Relaxed crystal structures

TlF2 (C2/c), relaxed in r2SCAN+rVV10:
{"group": "I2/a", "cell": {"a": 6.666, "b": 11.299, "c": 5.599, "beta": 97.73}, "sites": [["Tl", "4e", 0.25, 0.1213, 0], ["Tl", "4e", 0.25, 0.6488, 0], ["F", "8f", 0.0674, 0.7133, 0.2826], ["F", "8f", 0.9235, 0.4736, 0.2237]]}

TlF3 (I-4), relaxed in r2SCAN+rVV10:
{"group": "I-4", "cell": {"a": 9.162, "c": 4.552}, "sites": [["Tl", "8g", 0.2786, 0.0613, 0.4745], ["F", "8g", 0.072, 0.135, 0.2732], ["F", "8g", 0.3739, 0.0412, 0.985], ["F", "8g", 0.1633, 0.2285, 0.7736]]}

TlF3 (C2), no spin, relaxed in r2SCAN+rVV10:
{"group": "I2", "cell": {"a": 8.708, "b": 4.639, "c": 9.823, "beta": 87.39}, "sites": [["Tl", "4c", 0.0566, 0.4745, 0.2649], ["Tl", "4c", 0.7193, 0.5201, 0.0681], ["F", "4c", 0.1505, 0.2674, 0.0755], ["F", "4c", 0.9324, 0.7254, 0.1227], ["F", "4c", 0.0244, 0.9332, 0.3699], ["F", "4c", 0.6191, -0.0394, 0.062], ["F", "4c", 0.2435, 0.7668, 0.161], ["F", "4c", 0.8363, 0.2247, 0.2134]]}

Tl2F3 (P21/c), relaxed in r2SCAN+rVV10:
{"group": "P2_1/n", "cell": {"a": 6.122, "b": 6.998, "c": 9.13, "beta": 91.72}, "sites": [["Tl", "2a", 0, 0, 0], ["Tl", "2d", 0, 0, 0.5], ["Tl", "4e", 0.5201, 0.9481, 0.2419], ["F", "4e", 0.1102, 0.0731, 0.2222], ["F", "4e", 0.6907, 0.1517, 0.0219], ["F", "4e", 0.1669, 0.2503, 0.9216]]}

Tl3F7 (C2/c), relaxed in r2SCAN+rVV10:
{"group": "C2/c", "cell": {"a": 21.915, "b": 5.503, "c": 5.754, "beta": 108.3}, "sites": [["Tl", "8f", 0.0923, 0.2489, 0.2911], ["Tl", "4c", 0.25, 0.25, 0], ["F", "4e", 0, 0.0841, 0.25], ["F", "8f", 0.1882, 0.3447, 0.3387], ["F", "8f", 0.0617, 0.4228, 0.9361], ["F", "8f", 0.124, 0.0949, 0.6625]]}
